Relaxed structures: P63mc ZnO(11-20) on I-42m Zr3GeO8(101)

2 cells of ZnO(11-20) on 2 of Zr3GeO8(101), with [0001] along [010]; the film is strained by +3.5% and −3.7% in the plane and −0.2% along its normal. The learned potential PET-MAD placed the film on the substrate, for up to three pairs of terminations. DFT then relaxed up to 6 Å on each side of the interface, with the rest of the substrate held and the rest of the film rigid, and the same atoms of each slab alone.

The interface (8 Ge, 120 O, 56 Zn and 24 Zr atoms), relaxed in r2SCAN+rVV10:
208
Lattice="5.0088 0 0 0 11.5923 0 0 0 53.76" pbc="T T F"
O 1.464 1.524 6.986
O 3.969 7.32 6.986
O 0.948 4.842 7.319
O 3.452 10.638 7.319
Zr 0.29 3.009 7.649
Zr 2.795 8.805 7.649
O 3.689 4.409 8.322
O 1.185 10.205 8.322
Zr 2.461 0.457 8.352
Zr 4.965 6.253 8.352
O 4.074 1.756 8.816
O 1.57 7.552 8.816
O 1.435 2.845 9.277
O 3.939 8.641 9.277
Ge 2.606 4.138 9.676
Ge 0.102 9.935 9.676
O 1.526 0.383 10.243
O 1.478 5.363 10.233
O 4.031 6.179 10.243
O 3.982 11.159 10.233
Zr 4.998 1.646 10.755
Zr 2.494 7.442 10.755
O 3.621 3.606 11.007
O 1.116 9.402 11.007
O 0.963 3.163 11.783
O 3.467 8.959 11.783
Zr 0.015 5.104 11.91
Zr 2.519 10.9 11.91
O 3.488 1.228 12.062
O 0.983 7.024 12.062
O 1.069 0.769 12.787
O 3.573 6.565 12.787
Zr 2.504 2.743 13.027
Zr 0 8.539 13.027
O 4.023 4.027 13.504
O 1.519 9.823 13.504
O 1.435 4.875 13.597
O 3.94 10.671 13.597
Ge 0 0.386 14.156
Ge 2.504 6.182 14.156
O 3.94 1.693 14.715
O 1.435 7.489 14.715
O 1.519 2.541 14.808
O 4.023 8.337 14.808
Zr 0 3.825 15.285
Zr 2.504 9.621 15.285
O 1.069 0.003 15.525
O 3.573 5.799 15.525
O 0.986 5.339 16.244
O 3.49 11.135 16.244
Zr 2.504 1.468 16.415
Zr 0 7.264 16.415
O 3.49 3.392 16.585
O 0.986 9.188 16.585
O 1.069 2.933 17.304
O 3.573 8.729 17.304
Zr 2.504 4.907 17.544
Zr 0 10.703 17.544
O 1.519 0.395 18.021
O 4.023 6.191 18.021
O 3.94 1.243 18.114
O 1.435 7.039 18.114
Ge 0 2.55 18.673
Ge 2.504 8.346 18.673
O 3.936 3.858 19.229
O 1.456 9.645 19.248
O 1.495 4.719 19.33
O 4.061 10.509 19.334
Zr 2.516 0.162 19.788
Zr 4.998 6.02 19.818
O 1.06 2.139 20.012
O 3.619 7.966 20.02
O 3.475 1.726 20.704
O 1.032 7.491 20.847
Zr 2.454 3.626 20.913
Zr 0.02 9.413 20.978
O 3.471 5.563 21.093
O 1.024 11.309 21.133
O 3.546 10.836 21.774
Zr 4.993 1.236 21.938
O 1.051 5.02 21.9
Zr 2.574 7.051 22.15
O 1.473 2.484 22.453
O 4.069 8.343 22.557
O 3.683 3.49 22.721
O 1.452 9.314 22.82
Ge 4.954 4.638 23.223
Ge 2.591 10.637 23.28
O 3.892 1.044 23.545
O 4.049 6.042 23.735
O 1.516 0.329 23.981
O 1.602 6.864 23.962
Zr 2.516 2.393 24.237
Zr 0.13 8.176 24.352
O 3.781 10.113 24.527
O 0.594 3.686 24.555
Zn 4.939 0.111 25.131
Zn 2.67 5.951 25.303
O 2.742 3.979 25.664
O 1.163 9.311 25.712
O 3.85 1.541 25.949
O 3.984 7.498 25.915
Zn 4.53 3.332 26.158
Zn 3.007 9.187 26.17
O 1.418 0.423 27.313
Zn 1.69 4.331 27.448
O 2.037 6.219 27.356
Zn 3.349 0.535 27.529
Zn 4.04 6.315 27.512
Zn 0.882 10.168 27.496
O 3.933 10.231 27.514
O 4.702 4.465 27.684
Zn 1.348 7.199 28.932
Zn 1.155 1.398 28.971
O 1.897 3.262 29.05
O 1.676 9.139 28.997
O 4.201 1.443 29.068
Zn 3.874 3.349 29.117
O 4.369 7.32 29.119
Zn 3.656 9.147 29.122
O 1.727 0.43 30.622
Zn 1.313 4.33 30.628
O 1.813 6.237 30.613
Zn 3.703 0.448 30.671
O 4.345 4.364 30.706
Zn 3.792 6.24 30.653
Zn 1.217 10.121 30.655
O 4.25 10.156 30.679
Zn 1.256 1.425 32.26
O 4.288 1.433 32.259
O 1.783 3.324 32.26
Zn 3.76 3.331 32.26
Zn 1.256 7.222 32.26
O 4.288 7.229 32.259
O 1.783 9.12 32.26
Zn 3.76 9.127 32.26
O 1.783 0.426 33.874
Zn 3.76 0.433 33.873
Zn 1.256 4.323 33.873
O 4.288 4.331 33.873
O 1.783 6.222 33.874
Zn 3.76 6.229 33.873
Zn 1.256 10.12 33.873
O 4.288 10.127 33.873
Zn 1.256 1.425 35.487
O 4.288 1.433 35.486
O 1.783 3.324 35.487
Zn 3.76 3.331 35.486
Zn 1.256 7.222 35.487
O 4.288 7.229 35.486
O 1.783 9.12 35.487
Zn 3.76 9.127 35.486
O 1.783 0.426 37.1
Zn 3.76 0.433 37.1
Zn 1.256 4.323 37.1
O 4.288 4.331 37.099
O 1.783 6.222 37.1
Zn 3.76 6.229 37.1
Zn 1.256 10.12 37.1
O 4.288 10.127 37.099
Zn 1.256 1.425 38.713
O 4.288 1.433 38.713
O 1.783 3.324 38.714
Zn 3.76 3.331 38.713
Zn 1.256 7.222 38.713
O 4.288 7.229 38.713
O 1.783 9.12 38.714
Zn 3.76 9.127 38.713
O 1.783 0.426 40.327
Zn 3.76 0.433 40.326
Zn 1.256 4.323 40.327
O 4.288 4.331 40.326
O 1.783 6.222 40.327
Zn 3.76 6.229 40.326
Zn 1.256 10.12 40.327
O 4.288 10.127 40.326
Zn 1.256 1.425 41.94
O 4.288 1.433 41.939
O 1.783 3.324 41.94
Zn 3.76 3.331 41.94
Zn 1.256 7.222 41.94
O 4.288 7.229 41.939
O 1.783 9.12 41.94
Zn 3.76 9.127 41.94
Zn 3.753 0.419 43.525
Zn 1.248 4.339 43.525
Zn 3.753 6.215 43.525
Zn 1.248 10.135 43.525
O 1.773 0.439 43.559
O 4.278 4.32 43.558
O 1.773 6.235 43.559
O 4.278 10.116 43.558
O 4.29 1.421 45.149
O 4.29 7.217 45.149
Zn 1.254 1.458 45.208
O 1.787 3.341 45.151
Zn 3.759 3.304 45.21
Zn 1.254 7.254 45.208
O 1.787 9.138 45.151
Zn 3.759 9.1 45.21
Zn 3.642 0.226 46.522
Zn 1.139 4.538 46.521
Zn 3.642 6.022 46.522
Zn 1.139 10.335 46.521
O 1.805 0.471 46.775
O 4.309 4.295 46.773
O 1.805 6.267 46.775
O 4.309 10.091 46.773

The strained slab of P63mc ZnO(11-20) alone (56 O and 56 Zn atoms), relaxed in r2SCAN+rVV10:
112
Lattice="5.0088 0 0 0 11.5923 0 0 0 34.56" pbc="T T F"
O 4.314 1.384 6.803
O 1.809 3.356 6.802
O 4.314 7.18 6.803
O 1.808 9.153 6.802
Zn 1.143 1.628 7.056
Zn 3.646 3.111 7.056
Zn 1.143 7.424 7.056
Zn 3.646 8.907 7.056
O 1.789 0.429 8.427
Zn 3.761 0.394 8.365
Zn 1.257 4.342 8.367
O 4.293 4.308 8.429
O 1.789 6.226 8.427
Zn 3.761 6.19 8.365
Zn 1.257 10.138 8.368
O 4.293 10.104 8.429
O 4.28 1.413 10.016
O 1.775 3.322 10.015
O 4.28 7.209 10.016
O 1.775 9.118 10.015
Zn 1.251 1.425 10.055
Zn 3.756 3.307 10.054
Zn 1.251 7.222 10.055
Zn 3.756 9.103 10.054
O 1.782 0.408 11.642
Zn 3.762 0.419 11.629
Zn 1.258 4.311 11.63
O 4.286 4.323 11.643
O 1.782 6.205 11.642
Zn 3.762 6.215 11.629
Zn 1.258 10.107 11.63
O 4.286 10.12 11.643
Zn 1.252 1.412 13.243
O 4.284 1.42 13.243
O 1.779 3.311 13.244
Zn 3.756 3.318 13.243
Zn 1.252 7.208 13.243
O 4.284 7.216 13.243
O 1.779 9.107 13.244
Zn 3.756 9.114 13.243
O 1.779 0.412 14.857
Zn 3.756 0.42 14.856
Zn 1.252 4.31 14.857
O 4.284 4.318 14.856
O 1.779 6.208 14.857
Zn 3.756 6.216 14.856
Zn 1.252 10.106 14.857
O 4.284 10.114 14.856
Zn 1.252 1.412 16.47
O 4.284 1.42 16.469
O 1.779 3.311 16.47
Zn 3.756 3.318 16.47
Zn 1.252 7.208 16.47
O 4.284 7.216 16.469
O 1.779 9.107 16.47
Zn 3.756 9.114 16.47
O 1.779 0.412 18.084
Zn 3.756 0.42 18.083
Zn 1.252 4.31 18.083
O 4.284 4.318 18.083
O 1.779 6.208 18.084
Zn 3.756 6.216 18.083
Zn 1.252 10.106 18.083
O 4.284 10.114 18.083
Zn 1.252 1.412 19.697
O 4.284 1.42 19.696
O 1.779 3.311 19.697
Zn 3.756 3.318 19.696
Zn 1.252 7.208 19.697
O 4.284 7.216 19.696
O 1.779 9.107 19.697
Zn 3.756 9.114 19.696
O 1.779 0.412 21.31
Zn 3.756 0.42 21.31
Zn 1.252 4.31 21.31
O 4.284 4.318 21.309
O 1.779 6.208 21.31
Zn 3.756 6.216 21.31
Zn 1.252 10.106 21.31
O 4.284 10.114 21.309
Zn 1.252 1.412 22.923
O 4.284 1.42 22.923
O 1.779 3.311 22.924
Zn 3.756 3.318 22.923
Zn 1.252 7.208 22.923
O 4.284 7.216 22.923
O 1.779 9.107 22.924
Zn 3.756 9.114 22.923
O 1.769 0.426 24.542
Zn 3.749 0.405 24.508
Zn 1.244 4.325 24.508
O 4.273 4.307 24.541
O 1.769 6.222 24.542
Zn 3.749 6.201 24.508
Zn 1.244 10.122 24.508
O 4.273 10.103 24.541
O 4.286 1.408 26.132
O 1.782 3.328 26.134
O 4.286 7.204 26.132
O 1.782 9.124 26.134
Zn 1.25 1.444 26.192
Zn 3.755 3.29 26.193
Zn 1.25 7.241 26.192
Zn 3.755 9.086 26.193
Zn 3.637 0.212 27.505
Zn 1.135 4.525 27.505
Zn 3.637 6.008 27.505
Zn 1.135 10.321 27.505
O 1.801 0.458 27.758
O 4.305 4.282 27.756
O 1.801 6.254 27.758
O 4.305 10.078 27.756

The interface (8 Ge, 120 O, 56 Zn and 24 Zr atoms), relaxed in r2SCAN+rVV10:
208
Lattice="5.0088 0 0 0 11.5923 0 0 0 53.76" pbc="T T F"
O 1.061 2.664 6.774
O 3.565 8.46 6.774
Ge 2.06 3.693 7.711
Ge 4.564 9.489 7.711
O 1.581 5.371 7.896
O 4.086 11.168 7.896
O 1.59 0.328 7.979
O 4.095 6.124 7.979
Zr 0.092 1.469 8.314
O 3.669 3.428 8.333
Zr 2.596 7.265 8.314
O 1.165 9.224 8.333
O 1.115 3.191 9.283
O 3.619 8.987 9.283
Zr 4.99 5.171 9.443
Zr 2.485 10.967 9.443
O 3.522 1.213 9.739
O 1.017 7.009 9.739
O 1.047 0.801 10.415
O 3.552 6.597 10.415
Zr 2.562 2.693 10.713
Zr 0.058 8.489 10.713
O 4.063 4.005 11.057
O 1.558 9.801 11.057
O 1.45 4.852 11.257
O 3.954 10.649 11.257
Ge 4.995 0.372 11.776
Ge 2.491 6.168 11.776
O 3.94 1.693 12.341
O 1.435 7.489 12.341
O 1.519 2.541 12.433
O 4.023 8.337 12.433
Zr 0 3.825 12.911
Zr 2.504 9.621 12.911
O 1.069 0.003 13.15
O 3.573 5.799 13.15
O 0.986 5.339 13.869
O 3.49 11.135 13.869
Zr 2.504 1.468 14.04
Zr 0 7.264 14.04
O 3.49 3.392 14.211
O 0.986 9.188 14.211
O 1.069 2.933 14.93
O 3.573 8.729 14.93
Zr 2.504 4.907 15.169
Zr 0 10.703 15.169
O 1.519 0.395 15.647
O 4.023 6.191 15.647
O 3.94 1.243 15.739
O 1.435 7.039 15.739
Ge 0 2.55 16.299
Ge 2.504 8.346 16.299
O 3.94 3.857 16.858
O 1.435 9.653 16.858
O 1.519 4.705 16.95
O 4.023 10.501 16.95
Zr 2.504 0.193 17.428
Zr 0 5.989 17.428
O 1.069 2.167 17.667
O 3.573 7.963 17.667
O 3.49 1.707 18.386
O 0.986 7.503 18.386
Zr 2.504 3.632 18.557
Zr 0 9.428 18.557
O 3.49 5.556 18.728
O 0.986 11.353 18.728
O 1.066 5.129 19.432
O 3.569 10.901 19.451
Zr 4.993 1.285 19.715
Zr 2.516 7.041 19.7
O 4.013 8.362 20.124
O 1.539 2.512 20.174
O 1.446 9.214 20.247
O 3.948 3.398 20.274
Ge 4.992 4.725 20.789
Ge 2.469 10.563 20.792
O 3.918 6.017 21.32
O 1.325 0.185 21.365
O 3.89 1.071 21.466
O 1.577 6.953 21.618
Zr 0.052 8.263 21.848
O 1.185 4.323 22.012
Zr 2.42 2.435 22.061
O 3.591 10.084 22.123
Zr 4.868 0.039 23.045
O 1.113 9.691 23.01
O 3.457 3.955 23.092
Zr 2.361 5.752 23.138
O 0.924 1.838 23.309
O 3.981 7.635 23.333
O 3.475 1.39 24.012
Zr 2.762 9.114 24.063
Zr 4.736 3.123 24.501
O 1.049 4.645 24.546
O 1.949 7.171 24.537
O 4.27 10.461 24.646
Zn 2.647 1.534 25.778
O 3.329 3.531 26.036
O 2.265 9.383 26.047
Zn 0.303 9.501 26.047
O 0.742 2.118 26.065
Zn 2.921 7.326 26.213
Zn 1.48 4.1 26.361
O 4.743 7.735 26.427
O 2.653 0.707 27.532
Zn 0.602 0.839 27.578
Zn 3.065 10.384 27.566
Zn 0.625 6.669 27.712
O 0.034 10.576 27.691
Zn 3.505 4.547 27.789
O 0.394 4.712 27.798
O 2.604 6.327 27.807
Zn 3.211 1.63 29.197
O 2.611 9.409 29.223
Zn 0.622 9.486 29.228
O 0.182 1.736 29.267
O 2.764 3.547 29.282
Zn 3.178 7.525 29.298
Zn 0.798 3.586 29.362
O 0.135 7.591 29.379
O 2.673 0.701 30.849
Zn 0.69 0.707 30.872
O 0.187 4.619 30.899
Zn 3.223 4.599 30.898
Zn 0.708 6.513 30.893
O 2.679 6.48 30.892
O 0.144 10.421 30.896
Zn 3.174 10.384 30.857
O 0.167 1.705 32.488
Zn 3.199 1.697 32.489
Zn 0.695 3.603 32.489
O 2.672 3.596 32.489
O 0.167 7.501 32.488
Zn 3.199 7.494 32.489
Zn 0.695 9.399 32.489
O 2.672 9.392 32.489
Zn 0.695 0.705 34.102
O 2.672 0.698 34.103
O 0.167 4.603 34.102
Zn 3.199 4.595 34.102
Zn 0.695 6.501 34.102
O 2.672 6.494 34.103
O 0.167 10.399 34.102
Zn 3.199 10.392 34.102
O 0.167 1.705 35.715
Zn 3.199 1.697 35.716
Zn 0.695 3.603 35.715
O 2.672 3.596 35.716
O 0.167 7.501 35.715
Zn 3.199 7.494 35.716
Zn 0.695 9.399 35.715
O 2.672 9.392 35.716
Zn 0.695 0.705 37.329
O 2.672 0.698 37.329
O 0.167 4.603 37.328
Zn 3.199 4.595 37.329
Zn 0.695 6.501 37.329
O 2.672 6.494 37.329
O 0.167 10.399 37.328
Zn 3.199 10.392 37.329
O 0.167 1.705 38.942
Zn 3.199 1.697 38.942
Zn 0.695 3.603 38.942
O 2.672 3.596 38.943
O 0.167 7.501 38.942
Zn 3.199 7.494 38.942
Zn 0.695 9.399 38.942
O 2.672 9.392 38.943
Zn 0.695 0.705 40.555
O 2.672 0.698 40.556
O 0.167 4.603 40.555
Zn 3.199 4.595 40.556
Zn 0.695 6.501 40.555
O 2.672 6.494 40.556
O 0.167 10.399 40.555
Zn 3.199 10.392 40.556
O 0.167 1.705 42.168
Zn 3.199 1.697 42.169
Zn 0.695 3.603 42.169
O 2.672 3.596 42.169
O 0.167 7.501 42.168
Zn 3.199 7.494 42.169
Zn 0.695 9.399 42.169
O 2.672 9.392 42.169
Zn 0.702 0.691 43.754
O 2.682 0.711 43.788
O 0.177 4.592 43.786
Zn 3.207 4.611 43.754
Zn 0.702 6.487 43.754
O 2.682 6.507 43.788
O 0.177 10.388 43.786
Zn 3.207 10.407 43.754
O 0.165 1.693 45.378
Zn 3.201 1.73 45.437
Zn 0.696 3.575 45.439
O 2.669 3.613 45.38
O 0.165 7.489 45.378
Zn 3.201 7.526 45.437
Zn 0.696 9.372 45.439
O 2.669 9.409 45.38
Zn 0.814 0.498 46.751
Zn 3.316 4.81 46.75
Zn 0.814 6.294 46.751
Zn 3.316 10.607 46.75
O 2.65 0.743 47.003
O 0.146 4.567 47.002
O 2.65 6.539 47.003
O 0.146 10.363 47.002

The interface (8 Ge, 120 O, 56 Zn and 24 Zr atoms), relaxed in r2SCAN+rVV10:
208
Lattice="5.0088 0 0 0 11.5923 0 0 0 53.76" pbc="T T F"
O 3.509 4.927 6.81
O 1.005 10.723 6.81
Zr 2.336 0.657 7.397
O 4.05 1.69 7.367
Zr 4.84 6.453 7.397
O 1.545 7.486 7.367
O 1.604 2.637 7.581
O 4.109 8.433 7.581
Ge 2.518 4.108 8.014
Ge 0.013 9.904 8.014
O 1.154 5.179 8.528
O 3.659 10.975 8.528
O 1.376 0.505 9.085
Zr 4.896 1.923 9.148
O 3.88 6.301 9.085
Zr 2.392 7.719 9.148
O 3.584 3.72 9.419
O 1.079 9.516 9.419
O 0.989 3.226 10.307
O 3.494 9.022 10.307
Zr 4.998 5.121 10.529
Zr 2.494 10.917 10.529
O 3.561 1.243 10.552
O 1.056 7.04 10.552
O 1.225 0.784 11.538
O 3.729 6.58 11.538
Zr 2.47 2.7 11.617
Zr 4.975 8.496 11.617
O 4.023 4.027 12.093
O 1.519 9.823 12.093
O 1.435 4.875 12.186
O 3.94 10.671 12.186
Ge 0 0.386 12.745
Ge 2.504 6.182 12.745
O 3.94 1.693 13.304
O 1.435 7.489 13.304
O 1.519 2.541 13.397
O 4.023 8.337 13.397
Zr 0 3.825 13.874
Zr 2.504 9.621 13.874
O 1.069 0.003 14.114
O 3.573 5.799 14.114
O 0.986 5.339 14.833
O 3.49 11.135 14.833
Zr 2.504 1.468 15.004
Zr 0 7.264 15.004
O 3.49 3.392 15.174
O 0.986 9.188 15.174
O 1.069 2.933 15.893
O 3.573 8.729 15.893
Zr 2.504 4.907 16.133
Zr 0 10.703 16.133
O 1.519 0.395 16.61
O 4.023 6.191 16.61
O 3.94 1.243 16.703
O 1.435 7.039 16.703
Ge 0 2.55 17.262
Ge 2.504 8.346 17.262
O 3.94 3.857 17.821
O 1.435 9.653 17.821
O 1.519 4.705 17.914
O 4.023 10.501 17.914
Zr 2.504 0.193 18.392
Zr 0 5.989 18.392
O 1.069 2.167 18.631
O 3.573 7.963 18.631
O 3.503 1.7 19.344
O 0.979 7.496 19.377
Zr 2.524 3.646 19.506
Zr 5.005 9.411 19.514
O 0.98 11.339 19.647
O 3.465 5.585 19.666
O 3.606 10.904 20.383
O 1.098 5.115 20.461
Zr 0.042 1.278 20.616
Zr 2.437 7.051 20.737
O 1.557 2.552 21.098
O 3.998 3.381 21.152
O 3.982 8.349 21.182
O 1.435 9.17 21.268
Ge 2.598 10.416 21.741
Ge 0.035 4.649 21.806
O 1.506 0.149 22.176
O 3.899 5.941 22.236
O 4.219 1.203 22.567
O 1.427 6.891 22.606
Zr 2.591 2.458 22.884
Zr 4.861 8.237 23.045
O 1.174 4.236 23.108
O 3.73 10.168 23.057
O 3.63 3.847 23.818
Zr 0.274 0.009 23.858
Zr 2.626 5.575 23.876
O 0.802 9.642 24.222
O 3.518 7.428 24.322
O 1.916 1.355 24.416
O 4.919 0.464 25.845
Zn 2.943 0.679 25.938
O 2.653 5.094 25.976
O 0.377 6.714 26.103
Zn 0.787 9.983 26.137
Zn 3.478 7.041 26.21
O 2.595 10.46 26.316
Zn 0.735 4.92 26.351
Zn 0.592 1.618 27.334
Zn 3.14 3.722 27.379
O 2.569 1.848 27.498
O 0.112 3.572 27.491
Zn 0.808 7.509 27.815
O 2.751 7.644 27.843
O 0.163 9.349 27.809
Zn 3.229 9.56 27.825
O 0.118 0.799 29.101
Zn 3.137 0.864 29.129
O 2.659 4.571 29.138
Zn 0.681 4.491 29.217
O 0.187 6.396 29.304
Zn 3.224 6.443 29.309
Zn 0.686 10.516 29.297
O 2.643 10.572 29.392
Zn 0.653 1.683 30.795
O 2.631 1.738 30.831
O 0.129 3.585 30.841
Zn 3.157 3.621 30.814
O 0.152 9.403 30.843
Zn 0.684 7.515 30.854
O 2.659 7.521 30.854
Zn 3.187 9.413 30.86
O 0.139 0.713 32.445
Zn 3.172 0.72 32.444
Zn 0.667 4.61 32.444
O 2.643 4.618 32.444
O 0.139 6.509 32.445
Zn 3.172 6.516 32.444
Zn 0.667 10.407 32.444
O 2.643 10.414 32.444
Zn 0.667 1.712 34.058
O 2.643 1.72 34.057
O 0.139 3.611 34.058
Zn 3.172 3.618 34.057
Zn 0.667 7.509 34.058
O 2.643 7.516 34.057
O 0.139 9.407 34.058
Zn 3.172 9.414 34.057
O 0.139 0.713 35.671
Zn 3.172 0.72 35.671
Zn 0.667 4.61 35.671
O 2.643 4.618 35.67
O 0.139 6.509 35.671
Zn 3.172 6.516 35.671
Zn 0.667 10.407 35.671
O 2.643 10.414 35.67
Zn 0.667 1.712 37.284
O 2.643 1.72 37.284
O 0.139 3.611 37.285
Zn 3.172 3.618 37.284
Zn 0.667 7.509 37.284
O 2.643 7.516 37.284
O 0.139 9.407 37.285
Zn 3.172 9.414 37.284
O 0.139 0.713 38.898
Zn 3.172 0.72 38.897
Zn 0.667 4.61 38.898
O 2.643 4.618 38.897
O 0.139 6.509 38.898
Zn 3.172 6.516 38.897
Zn 0.667 10.407 38.898
O 2.643 10.414 38.897
Zn 0.667 1.712 40.511
O 2.643 1.72 40.51
O 0.139 3.611 40.511
Zn 3.172 3.618 40.511
Zn 0.667 7.509 40.511
O 2.643 7.516 40.51
O 0.139 9.407 40.511
Zn 3.172 9.414 40.511
O 0.139 0.713 42.125
Zn 3.172 0.72 42.124
Zn 0.667 4.61 42.124
O 2.643 4.618 42.124
O 0.139 6.509 42.125
Zn 3.172 6.516 42.124
Zn 0.667 10.407 42.124
O 2.643 10.414 42.124
Zn 0.674 1.728 43.709
O 2.654 1.709 43.742
O 0.149 3.624 43.743
Zn 3.178 3.604 43.709
Zn 0.674 7.524 43.709
O 2.654 7.505 43.742
O 0.149 9.42 43.743
Zn 3.178 9.4 43.709
O 0.136 0.73 45.335
O 2.641 4.606 45.333
O 0.136 6.527 45.335
O 2.641 10.402 45.333
Zn 3.172 0.692 45.394
Zn 0.668 4.643 45.393
Zn 3.172 6.489 45.394
Zn 0.668 10.439 45.393
Zn 0.783 1.927 46.705
Zn 3.29 3.411 46.706
Zn 0.783 7.724 46.705
Zn 3.29 9.207 46.706
O 2.622 1.684 46.957
O 0.118 3.656 46.959
O 2.622 7.48 46.957
O 0.118 9.452 46.959
